Relaxed structures: Sr2Cu2ZrSe5

One point defect at a time was put into Sr2Cu2ZrSe5: Cu vacancy; Se interstitial. The perfect cell has 30 atoms. Its lattice was held, and the atoms relaxed.

A neutral Cu vacancy in Sr2Cu2ZrSe5 (C2/m), 30-atom cell, relaxed in r2SCAN:
29
Lattice="-6.7925 -6.0634 0.0165 -6.7925 6.0634 0.0165 4.1624 0 -8.5528" pbc="T T T"
Se -4.47 -4.039 -8.052
Se -4.458 0 -8.062
Se -4.47 4.039 -8.052
Cu -3.087 -4.033 -6.074
Sr 0.581 0 -6.117
Cu -3.087 4.033 -6.074
Se -1.784 -2.015 -5.983
Cu -3.133 0 -6.009
Se -1.784 2.015 -5.983
Sr -6.207 -2.016 -5.914
Se -8.585 0 -5.934
Sr -6.207 2.016 -5.914
Se -4.714 -4.084 -4.258
Se -4.714 4.084 -4.258
Se -4.722 0 -4.244
Se -7.606 -2.034 -2.567
Se -0.859 0 -2.573
Se -7.606 2.034 -2.567
Sr -3.238 -2.02 -2.532
Sr -9.924 0 -2.528
Sr -3.238 2.02 -2.532
Cu -6.337 -4.049 -2.426
Cu -6.337 4.049 -2.426
Se -4.946 -4.06 -0.456
Se -5.002 0 -0.514
Se -4.946 4.06 -0.456
Zr -6.789 -2 -0.048
Zr 0 0 -0.014
Zr -6.789 2 -0.048

A neutral Cu vacancy in Sr2Cu2ZrSe5 (C2/m), 30-atom cell, relaxed in PBEsol:
29
Lattice="-6.6958 -5.9816 -0.0124 -6.6958 5.9816 -0.0124 4.0672 0 -8.386" pbc="T T T"
Se -4.482 -3.981 -7.955
Se -4.482 3.981 -7.955
Se -4.469 0 -7.94
Cu -3.074 -3.976 -6.039
Sr 0.545 0 -6.01
Cu -3.074 3.976 -6.039
Cu -3.137 0 -5.942
Sr -6.146 -1.989 -5.834
Se -1.791 -1.983 -5.837
Se -8.496 0 -5.831
Sr -6.146 1.989 -5.834
Se -1.791 1.983 -5.837
Se -4.668 -4.033 -4.208
Se -4.704 0 -4.158
Se -4.668 4.033 -4.208
Se -7.477 -1.962 -2.581
Se -0.841 0 -2.568
Se -7.477 1.962 -2.581
Sr -3.174 -2.005 -2.53
Sr -9.815 0 -2.52
Sr -3.174 2.005 -2.53
Cu -6.259 -3.978 -2.363
Cu -6.259 3.978 -2.363
Se -4.911 0 -0.533
Se -4.837 -4.004 -0.45
Se -4.837 4.004 -0.45
Zr -6.689 -1.976 -0.055
Zr -6.689 1.976 -0.055
Zr 0.003 0 -0.009

A neutral Se interstitial in Sr2Cu2ZrSe5 (C2/m), 30-atom cell, relaxed in r2SCAN:
31
Lattice="-6.7925 -6.0634 0.0165 -6.7925 6.0634 0.0165 4.1624 0 -8.5528" pbc="T T T"
Se -4.495 0.093 -8.156
Se -4.495 3.859 -8.157
Se -4.844 -2.876 -7.899
Se 1.948 0.77 -7.921
Cu -3.257 -4.089 -6.274
Cu -3.077 -0.068 -6.22
Cu -3.078 4.016 -6.22
Se -1.775 1.974 -6.15
Se -1.794 -2.111 -6.039
Se -8.587 -0.003 -6.024
Sr -6.15 1.974 -6.003
Sr -6.435 -2.029 -5.453
Sr 0.36 -0.086 -5.474
Se -4.578 0.011 -4.282
Se -4.577 3.937 -4.282
Se -4.63 -4.09 -4.223
Se -7.647 1.974 -2.775
Se -0.867 -0.039 -2.653
Se -7.66 -2.077 -2.634
Sr -3.173 -2.068 -2.562
Cu -6.35 -0.048 -2.587
Cu -6.35 3.995 -2.588
Cu -6.347 -4.09 -2.45
Sr -9.967 -0.048 -2.544
Sr -3.192 1.973 -2.405
Se -5.004 -0.003 -0.626
Se -5.003 3.951 -0.627
Se -5.018 -4.089 -0.472
Zr -6.653 -1.924 -0.078
Zr -6.855 1.974 -0.146
Zr -6.654 5.872 -0.08

A neutral Se interstitial in Sr2Cu2ZrSe5 (C2/m), 30-atom cell, relaxed in PBEsol:
31
Lattice="-6.6958 -5.9816 -0.0124 -6.6958 5.9816 -0.0124 4.0672 0 -8.386" pbc="T T T"
Se -4.511 0.088 -8.034
Se -4.51 3.811 -8.035
Se -4.835 -2.81 -7.803
Se 1.86 0.734 -7.796
Cu -3.264 -4.034 -6.265
Cu -3.054 -0.065 -6.16
Cu -3.055 3.96 -6.161
Se -1.764 1.948 -6.04
Se -1.816 -2.1 -5.898
Se -8.513 0.014 -5.912
Sr -6.081 1.947 -5.901
Sr -6.366 -1.979 -5.386
Sr 0.334 -0.109 -5.379
Se -4.586 -4.034 -4.19
Se -4.513 0.019 -4.215
Se -4.512 3.875 -4.215
Se -7.547 1.947 -2.807
Se -7.568 -2.048 -2.628
Se -0.872 -0.04 -2.619
Sr -3.143 -2.048 -2.535
Sr -9.84 -0.039 -2.546
Cu -6.274 -0.047 -2.531
Cu -6.274 3.941 -2.532
Cu -6.265 -4.035 -2.4
Sr -3.143 1.947 -2.361
Se -4.897 0.003 -0.614
Se -4.897 3.892 -0.615
Se -4.881 -4.034 -0.48
Zr -6.765 1.948 -0.181
Zr -6.545 -1.909 -0.107
Zr -6.547 5.803 -0.109
